Relaxed surfaces of Zr2Ni3Al5 (Cmc21)

Miller indices refer to the conventional cell with roughly a = 4.0 Å, b = 23.9 Å, c = 6.4 Å. A slab's termination, or an adsorbate's site, needn't be the most stable one. Unless it was free, the lattice is the bulk crystal's, which may come from another functional.

A (100) slab (50 Al, 30 Ni and 20 Zr atoms), relaxed in RPBE:
100
Lattice="6.4394 0 0 0 24.0473 0 0 0 23.1255" pbc="T T F"
Al 1.097 2.314 7.44
Al 1.522 5.148 7.373
Al 4.742 18.899 7.373
Al 4.317 21.733 7.44
Al 4.166 4.994 7.456
Ni 6.032 6.573 7.529
Al 2.012 10.694 7.463
Al 5.232 13.353 7.463
Ni 2.812 17.474 7.529
Al 0.947 19.053 7.456
Ni 5.084 2.635 7.559
Zr 2.915 7.806 7.596
Ni 4.502 10.962 7.578
Ni 1.282 13.085 7.578
Zr 6.135 16.242 7.596
Ni 1.864 21.412 7.559
Zr 3.494 0.536 7.652
Al 6.105 8.957 7.733
Al 2.886 15.09 7.733
Zr 0.275 23.512 7.652
Ni 1.677 1.091 9.537
Al 3.253 3.018 9.506
Zr 6.194 4.179 9.507
Ni 2.832 5.425 9.549
Al 4.751 6.904 9.547
Al 0.957 6.979 9.53
Ni 1.505 9.374 9.509
Zr 6.324 11.514 9.519
Zr 3.104 12.533 9.519
Ni 4.725 14.673 9.509
Al 1.531 17.143 9.547
Al 4.176 17.069 9.53
Ni 6.051 18.622 9.549
Zr 2.974 19.868 9.507
Al 0.034 21.029 9.506
Ni 4.897 22.956 9.537
Al 5.632 1.308 9.568
Al 3.98 9.664 9.554
Al 0.76 14.384 9.554
Al 2.412 22.739 9.568
Zr 3.462 0.586 11.563
Al 1.046 2.341 11.563
Ni 5.009 2.651 11.563
Al 4.203 4.989 11.563
Al 1.57 5.094 11.563
Ni 6.071 6.569 11.563
Zr 2.875 7.848 11.563
Al 6.239 9.032 11.563
Al 2.007 10.716 11.563
Ni 4.527 10.901 11.563
Ni 1.308 13.146 11.563
Al 5.227 13.331 11.563
Al 3.02 15.015 11.563
Zr 6.094 16.199 11.563
Ni 2.851 17.478 11.563
Al 4.789 18.954 11.563
Al 0.984 19.058 11.563
Ni 1.789 21.397 11.563
Al 4.265 21.706 11.563
Zr 0.242 23.461 11.563
Ni 1.677 1.091 13.589
Al 5.632 1.308 13.557
Al 3.253 3.018 13.619
Zr 6.194 4.179 13.618
Ni 2.832 5.425 13.576
Al 4.751 6.904 13.579
Al 0.957 6.979 13.595
Ni 1.505 9.374 13.617
Al 3.98 9.664 13.572
Zr 6.324 11.514 13.607
Zr 3.104 12.533 13.607
Al 0.76 14.384 13.572
Ni 4.725 14.673 13.617
Al 1.531 17.143 13.579
Al 4.176 17.069 13.595
Ni 6.051 18.622 13.576
Zr 2.974 19.868 13.618
Al 0.034 21.029 13.619
Al 2.412 22.739 13.557
Ni 4.897 22.956 13.589
Al 6.105 8.957 15.393
Al 2.886 15.09 15.393
Zr 3.494 0.536 15.473
Zr 2.915 7.806 15.53
Ni 4.502 10.962 15.548
Ni 1.282 13.085 15.548
Zr 6.135 16.242 15.53
Zr 0.275 23.512 15.473
Ni 5.084 2.635 15.567
Ni 6.032 6.573 15.596
Ni 2.812 17.474 15.596
Ni 1.864 21.412 15.567
Al 1.097 2.314 15.685
Al 4.166 4.994 15.669
Al 2.012 10.694 15.662
Al 5.232 13.353 15.662
Al 0.947 19.053 15.669
Al 4.317 21.733 15.685
Al 1.522 5.148 15.753
Al 4.742 18.899 15.753

A (100) slab with CO added as an adsorbate (50 Al, 1 C, 30 Ni, 1 O and 20 Zr atoms), relaxed in RPBE with the first 60 atoms held:
102
Lattice="6.4394 0 0 0 24.0473 0 0 0 23.1255" pbc="T T F"
Al 1.522 5.148 6.123
Al 4.742 18.899 6.123
Al 1.097 2.314 6.19
Al 4.166 4.994 6.206
Al 2.012 10.694 6.213
Al 5.232 13.353 6.213
Al 0.947 19.053 6.206
Al 4.317 21.733 6.19
Ni 5.084 2.635 6.309
Ni 6.032 6.573 6.279
Zr 2.915 7.806 6.346
Ni 4.502 10.962 6.328
Ni 1.282 13.085 6.328
Zr 6.135 16.242 6.346
Ni 2.812 17.474 6.279
Ni 1.864 21.412 6.309
Zr 3.494 0.536 6.402
Zr 0.275 23.512 6.402
Al 6.105 8.957 6.483
Al 2.886 15.09 6.483
Ni 1.677 1.091 8.287
Al 5.632 1.308 8.318
Al 3.253 3.018 8.256
Zr 6.194 4.179 8.257
Ni 2.832 5.425 8.299
Al 4.751 6.904 8.297
Al 0.957 6.979 8.28
Ni 1.505 9.374 8.259
Al 3.98 9.664 8.304
Zr 6.324 11.514 8.269
Zr 3.104 12.533 8.269
Al 0.76 14.384 8.304
Ni 4.725 14.673 8.259
Al 1.531 17.143 8.297
Al 4.176 17.069 8.28
Ni 6.051 18.622 8.299
Zr 2.974 19.868 8.257
Al 0.034 21.029 8.256
Al 2.412 22.739 8.318
Ni 4.897 22.956 8.287
Zr 3.462 0.586 10.313
Al 1.046 2.341 10.313
Ni 5.009 2.651 10.313
Al 4.203 4.989 10.313
Al 1.57 5.094 10.313
Ni 6.071 6.569 10.313
Zr 2.875 7.848 10.313
Al 6.239 9.032 10.313
Al 2.007 10.716 10.313
Ni 4.527 10.901 10.313
Ni 1.308 13.146 10.313
Al 5.227 13.331 10.313
Al 3.02 15.015 10.313
Zr 6.094 16.199 10.313
Ni 2.851 17.478 10.313
Al 4.789 18.954 10.313
Al 0.984 19.058 10.313
Ni 1.789 21.397 10.313
Al 4.265 21.706 10.313
Zr 0.242 23.461 10.313
Ni 1.673 1.128 12.35
Al 5.622 1.322 12.303
Al 3.275 3.034 12.327
Ni 2.823 5.437 12.326
Al 4.746 6.914 12.321
Al 3.981 9.663 12.314
Al 0.771 14.373 12.319
Al 1.533 17.108 12.335
Al 4.188 17.056 12.341
Ni 6.061 18.629 12.329
Al 0.042 21.054 12.307
Al 2.412 22.728 12.32
Zr 6.186 4.212 12.355
Al 0.952 6.995 12.353
Ni 1.503 9.381 12.368
Zr 6.322 11.515 12.354
Zr 3.103 12.517 12.351
Ni 4.734 14.657 12.367
Zr 2.958 19.821 12.376
Ni 4.853 22.961 12.402
Al 6.102 8.963 14.151
Al 2.905 15.023 14.164
Zr 3.485 0.567 14.261
Ni 5.148 2.687 14.322
Zr 2.927 7.827 14.283
Ni 4.491 10.94 14.298
Ni 1.27 13.071 14.296
Zr 6.111 16.177 14.297
Ni 1.683 21.239 14.28
Al 4.335 21.612 14.334
Zr 0.421 23.635 14.251
Al 1.168 2.458 14.385
Al 4.141 4.994 14.413
Ni 5.998 6.589 14.35
Al 2.006 10.691 14.423
Al 5.225 13.32 14.432
Ni 2.849 17.38 14.355
Al 0.968 18.89 14.434
Al 1.506 5.21 14.511
Al 4.745 18.84 14.499
C 2.219 22.87 15.161
O 3.496 22.841 15.666

A (100) slab with CO added as an adsorbate (50 Al, 1 C, 30 Ni, 1 O and 20 Zr atoms), relaxed in RPBE with the first 60 atoms held:
102
Lattice="6.4394 0 0 0 24.0473 0 0 0 23.1255" pbc="T T F"
Al 1.522 5.148 6.123
Al 4.742 18.899 6.123
Al 1.097 2.314 6.19
Al 4.166 4.994 6.206
Al 2.012 10.694 6.213
Al 5.232 13.353 6.213
Al 0.947 19.053 6.206
Al 4.317 21.733 6.19
Ni 5.084 2.635 6.309
Ni 6.032 6.573 6.279
Zr 2.915 7.806 6.346
Ni 4.502 10.962 6.328
Ni 1.282 13.085 6.328
Zr 6.135 16.242 6.346
Ni 2.812 17.474 6.279
Ni 1.864 21.412 6.309
Zr 3.494 0.536 6.402
Zr 0.275 23.512 6.402
Al 6.105 8.957 6.483
Al 2.886 15.09 6.483
Ni 1.677 1.091 8.287
Al 5.632 1.308 8.318
Al 3.253 3.018 8.256
Zr 6.194 4.179 8.257
Ni 2.832 5.425 8.299
Al 4.751 6.904 8.297
Al 0.957 6.979 8.28
Ni 1.505 9.374 8.259
Al 3.98 9.664 8.304
Zr 6.324 11.514 8.269
Zr 3.104 12.533 8.269
Al 0.76 14.384 8.304
Ni 4.725 14.673 8.259
Al 1.531 17.143 8.297
Al 4.176 17.069 8.28
Ni 6.051 18.622 8.299
Zr 2.974 19.868 8.257
Al 0.034 21.029 8.256
Al 2.412 22.739 8.318
Ni 4.897 22.956 8.287
Zr 3.462 0.586 10.313
Al 1.046 2.341 10.313
Ni 5.009 2.651 10.313
Al 4.203 4.989 10.313
Al 1.57 5.094 10.313
Ni 6.071 6.569 10.313
Zr 2.875 7.848 10.313
Al 6.239 9.032 10.313
Al 2.007 10.716 10.313
Ni 4.527 10.901 10.313
Ni 1.308 13.146 10.313
Al 5.227 13.331 10.313
Al 3.02 15.015 10.313
Zr 6.094 16.199 10.313
Ni 2.851 17.478 10.313
Al 4.789 18.954 10.313
Al 0.984 19.058 10.313
Ni 1.789 21.397 10.313
Al 4.265 21.706 10.313
Zr 0.242 23.461 10.313
Al 5.636 1.327 12.31
Al 3.297 3.024 12.309
Zr 6.158 4.25 12.345
Ni 2.814 5.428 12.334
Al 4.735 6.924 12.318
Al 3.978 9.669 12.312
Al 0.776 14.379 12.323
Al 4.183 17.046 12.328
Al 1.536 17.107 12.335
Ni 6.053 18.601 12.317
Al 2.4 22.74 12.341
Ni 1.689 1.105 12.375
Al 0.95 7.009 12.355
Ni 1.499 9.392 12.372
Zr 6.319 11.523 12.352
Zr 3.104 12.521 12.356
Ni 4.739 14.65 12.363
Zr 2.962 19.829 12.36
Al 0.024 21.024 12.353
Ni 4.872 22.96 12.374
Al 6.098 8.98 14.152
Al 2.92 15.047 14.167
Zr 3.488 0.604 14.293
Al 1.179 2.541 14.275
Ni 5.172 2.705 14.317
Ni 5.975 6.609 14.35
Zr 2.933 7.849 14.288
Ni 4.482 10.948 14.299
Ni 1.283 13.092 14.304
Zr 6.092 16.191 14.287
Ni 2.879 17.415 14.345
Ni 1.658 21.207 14.301
Zr 0.324 23.585 14.274
Al 4.127 5.002 14.416
Al 1.997 10.705 14.427
Al 5.232 13.327 14.434
Al 0.971 18.884 14.424
Al 4.194 21.764 14.393
Al 1.492 5.255 14.525
Al 4.76 18.907 14.475
C 2.469 22.717 15.074
O 1.997 23.817 15.744
